Relaxed structures: R-3m Cs2O(10-14) on Pm-3m CsPbCl3(100)

2 cells of Cs2O(10-14) on 2 of CsPbCl3(100), with [1-210] along [011]; the film is strained by −0.8% and −4.3% in the plane and +2.8% along its normal. The learned potential PET-MAD placed the film on the substrate, for up to three pairs of terminations. DFT then relaxed up to 6 Å on each side of the interface, with the rest of the substrate held and the rest of the film rigid, and the same atoms of each slab alone.

The interface (24 Cl, 36 Cs, 14 O and 8 Pb atoms), relaxed in r2SCAN+rVV10:
82
Lattice="5.6251 5.6251 0 -5.6251 5.6251 0 0 0 56" pbc="T T F"
Cl 2.775 2.801 7.599
Cl 2.775 8.427 7.599
Cs -0.008 5.624 8.144
Cs 5.617 5.624 8.144
Pb 2.801 2.815 10.37
Pb 2.801 8.44 10.37
Cl -0.008 2.798 10.508
Cl -2.832 5.627 10.503
Cl 2.793 5.627 10.503
Cl -0.008 8.424 10.508
Cs 0 0 13.295
Cl -2.813 2.813 13.295
Cl 2.813 2.813 13.295
Cs 0 5.625 13.295
Pb -2.813 2.813 16.108
Cl 0 2.813 16.108
Pb 2.813 2.813 16.108
Cl -2.813 5.625 16.108
Cl 2.813 5.625 16.108
Cl 0 8.438 16.108
Cs 0 0 18.92
Cl -2.813 2.813 18.92
Cl 2.813 2.813 18.92
Cs 0 5.625 18.92
Pb -2.813 2.813 21.733
Cl 0 2.813 21.733
Pb 2.813 2.813 21.733
Cl -2.813 5.625 21.733
Cl 2.813 5.625 21.733
Cl 0 8.438 21.733
Cs 5.51 5.515 24.385
Cs -0.127 5.67 24.403
Cl -2.648 8.472 24.455
Cl 2.833 8.395 24.718
Pb 2.728 8.437 27.341
Cl -3.807 5.52 27.379
Cl 0.041 7.522 27.385
Cl 3.712 5.746 27.52
Cl -0.215 3.819 27.586
Pb 2.587 2.877 27.68
O 2.637 2.929 29.772
Cs -0.149 9.563 30.034
Cs -2.061 5.809 30.244
Cs 1.816 5.64 30.322
Cs -0.088 1.986 30.596
O -4.218 5.437 31.664
O 2.668 5.751 32.914
Cs 2.593 2.926 33.002
Cs -2.948 3.055 33.327
O -0.076 3.093 33.369
Cs -0.092 5.797 33.518
Cs 5.35 5.866 33.736
Cs -0.312 3.147 36.286
Cs 2.501 5.959 36.286
Cs -3.061 5.815 36.406
O -0.283 5.893 36.352
Cs -0.248 8.627 36.406
O 2.529 8.705 36.352
Cs -3.229 3.251 39.251
O -3.2 5.997 39.317
Cs -0.416 6.064 39.251
O -0.387 8.809 39.317
Cs 2.461 3.106 39.37
Cs 5.273 5.919 39.37
Cs -3.333 6.168 42.216
Cs -0.52 8.98 42.216
Cs -0.456 3.21 42.335
O 2.321 3.289 42.281
Cs 2.356 6.023 42.335
O 5.133 6.101 42.281
Cs -0.619 6.216 45.056
Cs 2.194 9.029 45.056
Cs 2.148 3.442 45.217
Cs 4.961 6.254 45.217
O -0.633 3.415 45.316
O 2.18 6.228 45.316
O -1.236 6.812 47.672
O 1.576 9.624 47.672
Cs -1.208 3.979 48.06
Cs 1.605 6.792 48.06
Cs -3.787 6.556 48.396
Cs -0.975 9.368 48.396

The strained slab of R-3m Cs2O(10-14) alone (28 Cs and 14 O atoms), relaxed in r2SCAN+rVV10:
42
Lattice="5.6251 5.6251 0 -5.6251 5.6251 0 0 0 32" pbc="T T F"
Cs -2.739 5.447 6.941
Cs 0.075 8.258 6.946
Cs 0.284 2.423 7.277
Cs 3.098 5.237 7.277
O -2.497 8.016 7.58
O 0.318 10.827 7.585
O -0.241 2.964 9.997
O 2.57 5.777 9.997
Cs -0.21 5.747 10.119
Cs 2.602 8.561 10.119
Cs 2.55 2.978 10.267
Cs 5.361 5.793 10.271
Cs -0.397 3.155 12.985
Cs 2.416 5.967 12.985
Cs -3.145 5.822 13.105
O -0.368 5.901 13.051
Cs -0.333 8.635 13.105
O 2.444 8.713 13.051
O -3.285 6.005 16.016
Cs -0.501 6.071 15.95
O -0.472 8.817 16.016
Cs 2.312 8.884 15.95
Cs 2.376 3.114 16.07
Cs 5.188 5.927 16.07
Cs -3.418 6.176 18.915
Cs -0.605 8.988 18.915
Cs -0.541 3.218 19.035
O 2.236 3.296 18.981
Cs 2.272 6.031 19.035
O 5.049 6.109 18.981
Cs -0.704 6.224 21.755
Cs 2.109 9.037 21.755
Cs 2.064 3.45 21.917
Cs 4.876 6.262 21.917
O -0.718 3.423 22.016
O 2.095 6.236 22.016
O -1.321 6.819 24.371
O 1.491 9.632 24.371
Cs -1.293 3.987 24.759
Cs 1.52 6.799 24.759
Cs -3.872 6.564 25.096
Cs -1.059 9.376 25.096

The interface (24 Cl, 36 Cs, 14 O and 8 Pb atoms), relaxed in r2SCAN+rVV10:
82
Lattice="5.6251 5.6251 0 -5.6251 5.6251 0 0 0 53.76" pbc="T T F"
Pb 2.801 2.806 6.774
Pb 2.801 8.431 6.774
Cl -0.003 2.8 7.167
Cl -2.82 5.62 7.167
Cl 2.805 5.62 7.167
Cl -0.003 8.426 7.167
Cl -2.815 8.428 9.449
Cl 2.81 8.428 9.449
Cs -0.002 5.618 9.496
Cs -0.002 11.243 9.496
Pb -2.813 2.813 12.32
Cl 0 2.813 12.32
Pb 2.813 2.813 12.32
Cl -2.813 5.625 12.32
Cl 2.813 5.625 12.32
Cl 0 8.438 12.32
Cs 0 0 15.133
Cl -2.813 2.813 15.133
Cl 2.813 2.813 15.133
Cs 0 5.625 15.133
Pb -2.813 2.813 17.945
Cl 0 2.813 17.945
Pb 2.813 2.813 17.945
Cl -2.813 5.625 17.945
Cl 2.813 5.625 17.945
Cl 0 8.438 17.945
Cs 0 0 20.758
Cl -2.813 2.813 20.758
Cl 2.813 2.813 20.758
Cs 0 5.625 20.758
Cl 0.01 2.823 23.279
Cl 2.762 5.619 23.405
Cl -2.774 5.612 23.52
Pb -2.793 2.805 23.639
Pb -2.804 8.432 23.617
Cl 0.019 8.407 23.806
Cs 0.049 5.396 25.631
Cs -0.079 0.194 26.024
Cl 2.551 2.939 26.378
Cl -2.495 2.858 26.476
O -5.586 5.641 28.808
Cs -0.114 8.537 28.762
Cs -2.859 5.8 28.852
Cs 2.843 5.495 29.139
Cs 0.173 2.843 29.176
O -2.513 8.24 29.859
Cs -0.379 0.425 31.93
O -0.403 3.187 31.94
O 2.5 6.099 31.907
Cs -3.135 3.207 32.024
Cs -0.33 6.033 32.026
Cs 2.406 3.292 32.318
Cs -0.494 3.408 34.892
Cs 2.318 6.22 34.892
O -3.278 3.341 34.957
Cs -3.243 6.075 35.011
O -0.466 6.154 34.957
Cs -0.43 8.888 35.011
Cs -3.411 3.512 37.856
O -3.382 6.258 37.922
Cs -0.598 6.324 37.856
O -0.57 9.07 37.922
Cs -0.535 0.554 37.976
Cs 2.278 3.367 37.976
Cs -3.515 6.428 40.821
Cs -0.703 9.241 40.821
O -0.674 0.737 40.887
Cs -0.639 3.471 40.941
O 2.139 3.549 40.887
Cs 2.174 6.284 40.941
Cs -3.614 3.665 43.661
Cs -0.801 6.477 43.661
Cs -0.847 0.89 43.823
Cs 1.966 3.703 43.823
O -0.815 3.676 43.922
O 1.997 6.489 43.922
O -4.231 4.26 46.277
O -1.419 7.073 46.277
Cs -1.39 4.24 46.665
Cs 1.422 7.052 46.665
Cs -3.97 6.817 47.002
Cs -1.157 9.629 47.002
